Relaxed structures: amorphous Co64B27Mo9

A learned potential made each cell by melting and quenching, and DFT then relaxed it at 0 K.

A cell of the glass, with its volume free (B27Co63Mo9), relaxed in r2SCAN:
99
Lattice="9.8924 0 0 0 9.8924 0 0 0 9.8924" pbc="T T T"
B 8.258 7.685 0.172
Co 9.415 5.94 0.261
Co 6.625 1.245 0.35
Mo 4.961 6.867 0.597
Mo 4.118 4.358 0.653
Co 1.167 1.511 0.777
B 2.778 6.48 0.85
Co 1.614 4.853 1.042
B 1.111 9.389 1.172
Co 3.892 1.762 1.279
Co 7.873 4.284 1.34
Co 4.862 9.5 1.297
Co 7.27 9.016 1.517
B 2.343 3.131 1.585
B 1.211 6.641 1.761
B 2.606 0.341 1.885
Co 5.96 2.948 1.91
Co 7.443 6.666 1.917
Co 9.543 8.059 1.875
Co 2.674 8.203 1.905
Co 8.839 1.021 1.972
Co 0.12 3.135 2.073
Co 5.645 5.291 2.493
Co 9.577 5.469 2.58
Co 6.492 0.797 2.801
Co 3.26 6.018 2.772
Co 3.877 3.727 3.002
Co 5.118 7.754 2.982
Co 7.912 2.811 3.249
Co 2.351 1.996 3.287
B 7.586 5.012 3.269
B 7.159 8.198 3.32
Mo 0.986 0.002 3.381
Co 3.65 9.672 3.616
Co 1.475 4.485 3.681
Co 1.22 7.188 3.682
B 3.097 7.767 3.884
Co 8.751 7.094 4.015
Co 8.358 9.688 3.957
B 4.517 5.297 4.23
Mo 4.864 1.824 4.254
Co 0.079 2.329 4.357
Co 6.118 3.967 4.474
Mo 6.556 6.507 4.703
Co 6.048 9.28 4.667
B 0.067 8.496 4.846
Co 8.799 4.573 4.953
B 2.821 1.036 5.123
Co 2.75 6.046 5.191
Co 2.082 8.913 5.445
Co 7.564 2.215 5.514
Mo 3.27 3.538 5.468
B 0.877 3.806 5.548
Co 4.359 7.79 5.532
B 4.218 9.826 5.623
B 7.507 0.28 5.773
Co 0.427 6.419 5.78
Co 9.752 0.487 5.873
B 8.273 6.253 6.083
Co 8.284 8.362 6.075
B 5.459 2.982 6.183
Co 5.016 5.433 6.199
Co 1.628 1.883 6.57
B 0.452 8.42 6.579
Co 4.142 1.546 6.799
Co 9.405 2.95 6.959
Mo 7.049 4.349 6.984
B 3.326 5.514 7.04
Co 5.971 9.448 7.021
Co 1.649 4.464 7.248
Co 6.776 6.956 7.306
Co 1.969 7.242 7.395
Co 3.434 9.241 7.462
Co 8.215 0.791 7.627
Co 9.218 5.273 7.628
Co 6.336 2.055 7.828
Co 4.559 7.202 7.837
Co 4.377 3.8 7.903
B 7.83 8.731 7.992
Co 1.146 9.697 7.957
Co 9.406 7.525 8.151
B 0.297 1.668 8.453
B 5.359 5.432 8.561
B 0.939 5.837 8.728
Co 4.757 0.698 8.915
Mo 2.649 2.366 8.859
Co 2.934 5.663 8.931
Co 0.499 3.747 9.232
B 8.369 4.339 9.184
B 3.1 7.688 9.273
Co 6.437 8.604 9.299
B 4.462 8.71 9.264
Co 6.432 3.816 9.423
Co 7.185 6.059 9.381
B 4.958 2.535 9.546
Co 8.615 2.335 9.688
Mo 9.199 9.672 9.709
Co 1.224 7.676 9.812
Co 2.748 9.698 9.807

A cell of the glass, with its volume free (B27Co65Mo9), relaxed in r2SCAN:
101
Lattice="9.9572 0 0 0 9.9572 0 0 0 9.9572" pbc="T T T"
Co 5.302 1.925 0.058
Mo 1.128 2.712 0.256
Co 2.383 7.359 0.267
Co 8.587 2.185 0.405
Co 5.619 7.574 0.595
Co 0.156 8.616 1.043
Co 6.751 3.744 1.063
B 7.95 5.613 1.19
Co 4.009 5.941 1.344
B 6.935 1.6 1.407
Co 3.632 3.491 1.387
B 2.068 9.051 1.403
Co 5.967 9.767 1.367
Co 1.537 4.962 1.467
Co 9.832 6.439 1.469
Co 7.762 7.939 1.507
Mo 3.283 1.006 1.578
Co 0.786 0.768 1.792
Co 8.406 0.261 1.94
Co 9.21 4.137 1.855
Co 3.922 8.463 1.859
Co 6.247 6.077 2.196
B 9.469 2.189 2.253
Co 5.307 2.101 2.427
Co 1.937 7.157 2.593
B 5.722 8.021 2.678
B 7.413 4.469 2.848
Co 1.239 3.119 3.036
B 6.736 0.679 3.054
Co 7.678 2.462 3.147
Co 5.226 4.276 3.142
Co 3.02 4.941 3.265
Co 8.349 6.172 3.269
B 1.85 1.29 3.427
Co 9.76 8.235 3.438
Co 2.219 9.321 3.464
Co 4.911 9.834 3.595
Co 7.338 8.67 3.739
Co 3.447 2.499 3.83
Co 4.106 7.313 3.869
Co 0.772 5.716 3.99
Mo 9.567 0.857 4.186
Co 9.195 3.931 4.236
Co 6.314 6.696 4.64
Co 5.645 2.366 4.744
B 2.616 6.203 4.819
Co 6.948 4.388 4.873
B 3.506 9.1 5.032
Co 7.047 0.659 5.057
B 8.036 2.52 5.243
Co 2.209 4.117 5.341
Co 4.525 5.159 5.253
B 4.51 0.654 5.411
Co 2.097 0.984 5.37
Mo 8.721 6.367 5.582
Co 1.291 8.578 5.622
Co 5.553 8.787 5.7
Co 8.726 8.955 5.722
Co 0.34 2.585 5.768
B 0.261 4.643 5.883
Co 3.977 2.421 6.237
Co 3.534 7.376 6.205
B 0.255 0.352 6.261
B 6.687 2.971 6.539
Co 1.429 6.187 6.451
B 5.386 6.79 6.498
B 2.128 2.618 6.739
Co 8.46 1.374 6.877
Co 8.526 3.931 6.867
B 7.376 9.508 6.998
Co 3.435 9.865 6.99
Co 6.216 4.99 7.193
Co 7.109 7.466 7.191
Co 3.581 4.497 7.315
Co 9.736 7.678 7.409
Mo 5.752 0.927 7.54
B 9.702 5.51 7.465
B 5.039 8.516 7.567
B 5.246 3.182 7.676
B 0.861 9.418 7.718
Co 0.883 1.438 7.798
Co 1.024 3.946 7.814
B 7.994 5.751 7.86
Co 2.256 8.043 8.02
B 2.55 6.091 8.077
B 9.336 2.588 8.477
Co 7.126 2.898 8.59
Mo 4.599 6.638 8.611
Mo 3.205 2.168 8.742
Co 6.746 8.925 8.986
Mo 8.979 0.041 9.15
Co 0.788 6.135 9.071
B 0.562 8.262 9.133
Co 5.022 4.197 9.402
Co 8.968 4.55 9.41
Co 8.587 7.203 9.425
Mo 4.208 9.448 9.427
Co 1.767 0.041 9.542
Co 2.753 4.768 9.53
Co 6.765 5.741 9.538
B 6.957 0.864 9.738

A cell of the glass, with its volume free (B27Co63Mo9), relaxed in r2SCAN:
99
Lattice="9.8772 0 0 0 9.8772 0 0 0 9.8772" pbc="T T T"
Co 3.381 3.386 0.088
Co 1.029 4.037 0.11
Co 8.576 7.306 0.347
Co 1.547 1.529 0.379
Co 7.108 5.249 0.595
Co 6.097 7.373 0.701
Co 7.879 0.994 0.872
Mo 1.249 7.413 0.859
Mo 5.439 0.097 0.981
Mo 5.748 2.598 1.205
Co 4.747 5.057 1.181
B 7.406 8.81 1.272
B 9.81 0.943 1.471
B 3.612 1.662 1.529
Co 9.441 5.248 1.484
Co 3.889 7.223 1.55
Co 3.104 9.487 1.587
B 1.158 9.619 1.576
B 2.061 3.056 1.693
B 7.927 3.728 1.784
Co 2.323 5.124 1.848
Co 9.76 2.854 1.859
Co 9.169 8.969 2.155
B 7.387 0.153 2.636
Mo 7.835 6.807 2.706
Co 1.864 1.425 2.818
Co 3.793 3.331 2.766
Co 6.398 4.299 2.943
B 2.354 6.94 2.877
Co 5.773 8.612 2.94
Co 7.75 2.213 3.213
Co 5.17 6.217 3.229
Co 0.551 6.327 3.351
Co 1.526 8.714 3.363
Co 1.293 3.652 3.73
Co 8.759 4.509 3.69
Mo 3.936 0.562 3.837
Mo 9.621 0.84 3.843
B 9.606 8.103 3.894
B 6.297 0.471 3.993
Co 3.678 7.921 4.04
Co 5.656 2.395 4.131
Co 2.926 5.383 4.185
Co 7.849 8.943 4.322
B 6.443 7.345 4.418
Co 4.921 4.428 4.889
Co 6.986 5.499 4.91
B 7.342 3.375 4.973
B 0.345 5.228 4.985
Co 3.297 2.831 5.083
B 2.43 9.228 5.246
Co 9.351 2.904 5.345
Co 8.872 6.887 5.281
Co 5.57 8.866 5.366
B 5.448 0.986 5.535
Co 1.645 1.315 5.453
Co 7.483 1.267 5.607
Co 1.8 6.909 5.592
Co 0.426 8.999 5.64
Co 4.601 6.539 5.697
Co 1.621 4.196 6.079
B 6.714 7.12 6.17
B 9.582 1.007 6.261
B 3.486 8.121 6.251
Co 5.267 2.748 6.566
Co 8.967 4.981 6.642
Co 7.76 8.794 6.715
Mo 3.847 0.33 6.872
Co 6.159 5.175 7.001
B 6.21 0.173 7.101
Co 7.517 3.134 7.159
Co 3.804 4.729 7.32
Co 2.743 2.493 7.432
B 9.573 9.389 7.371
Co 5.367 7.976 7.532
B 3.428 6.867 7.566
Co 9.487 7.371 7.59
Co 1.332 5.829 7.701
Co 1.298 0.667 7.829
Mo 0.226 2.965 7.811
Co 1.855 8.204 7.808
Co 8.377 1.059 7.986
Co 7.324 6.781 8.251
B 4.429 2.56 8.397
B 2.151 4.125 8.367
B 7.578 4.709 8.424
B 5.19 9.626 8.637
Co 6.153 1.526 8.681
Co 5.747 3.883 8.94
Co 5.027 6.098 8.937
Co 9.299 5.465 9.029
Co 7.115 9.084 9.069
Co 3.652 0.966 9.346
Co 3.756 8.31 9.316
Co 2.807 5.872 9.462
Co 8.106 3.192 9.636
B 2.08 9.428 9.589
Mo 9.696 9.36 9.554
B 9.524 1.832 9.746

A cell of the glass, with its volume free (B27Co65Mo9), relaxed in r2SCAN:
101
Lattice="9.9596 0 0 0 9.9596 0 0 0 9.9596" pbc="T T T"
Co 0.954 3.319 0.137
Mo 5.499 4.03 0.094
Co 3.964 9.18 0.051
Mo 0.316 9.446 0.155
B 7.194 9.62 0.222
Co 2.335 1.242 0.488
B 9.858 7.25 0.554
Co 4.625 1.818 0.663
B 0.341 1.587 1.079
Co 5.828 6.514 1.126
B 5.696 8.609 1.057
Co 8.677 3.085 1.206
Co 1.709 5.605 1.305
Co 3.097 3.603 1.428
Co 7.843 8.103 1.439
B 6.54 2.59 1.492
B 2.475 9.224 1.485
Co 8.503 0.591 1.657
B 0.187 4.327 1.744
B 4.368 5.196 1.772
Co 8.997 5.889 1.769
Co 3.587 7.316 1.793
Co 6.011 0.474 1.922
B 4.225 9.391 2.042
Co 7.036 4.594 2.053
Co 1.02 7.801 2.109
Co 0.996 0.305 2.486
Co 1.056 2.764 2.583
B 9.401 8.973 2.618
Co 3.416 1.267 2.763
B 7.193 6.686 2.796
Mo 5.043 3.26 3.032
Co 5.6 8.182 3.004
Co 7.346 2.02 3.193
B 2.313 6.964 3.336
Co 5.489 5.82 3.388
Co 8.842 3.855 3.505
Co 3.307 5.22 3.54
Co 2.878 8.921 3.583
B 2.635 3.248 3.702
Mo 0.838 5.347 3.71
Co 8.96 7.19 3.691
B 4.009 7.215 3.966
Mo 7.576 9.244 3.958
Co 9.416 1.409 4.057
B 7.05 4.817 4.145
Co 1.749 1.169 4.543
Co 0.562 8.865 4.492
B 3.74 0.393 4.772
Co 5.776 1.006 4.794
Co 6.783 6.944 4.937
Co 3.841 2.355 5.035
Co 0.815 3.283 5.1
Co 7.319 3.038 5.228
B 7.737 1.034 5.288
B 0.25 6.829 5.28
Co 4.739 8.689 5.251
Co 5.425 4.345 5.37
Co 2.271 7.06 5.403
Co 2.848 4.397 5.743
Mo 8.691 5.231 5.728
Co 4.529 6.339 5.745
B 1.077 5.325 5.936
Co 8.711 7.901 6.078
Co 2.322 9.428 6.057
Co 9.444 0.32 6.172
B 5.511 2.524 6.276
Co 9.176 2.56 6.567
Mo 6.675 9.12 6.682
Co 4.298 0.672 6.83
Co 2.098 1.937 6.796
B 3.909 3.06 6.895
Co 7.051 1.57 7.142
Co 6.709 6.428 7.245
Co 0.43 6.572 7.346
B 2.101 7.875 7.446
Co 6.957 4.032 7.509
Co 0.876 4.056 7.606
Co 2.649 5.858 7.58
Co 4.687 4.844 7.671
Mo 4.351 7.855 7.686
Co 0.411 8.944 7.662
B 8.655 5.373 7.944
Co 5.193 2.449 8.297
Co 0.611 1.529 8.43
Co 2.428 9.743 8.394
Co 8.371 0.18 8.501
Co 5.741 0.177 8.743
Co 8.744 3.352 8.738
Mo 8.604 7.624 8.699
Co 3.007 3.329 8.818
B 3.83 1.1 8.899
B 5.599 6.12 9
B 1.909 5.036 9.257
Co 6.304 7.938 9.251
Co 9.913 5.455 9.532
Co 1.766 7.338 9.453
Co 7.493 5.502 9.663
B 9.058 1.576 9.818
Co 7.045 1.751 9.783
Co 3.722 5.815 9.804
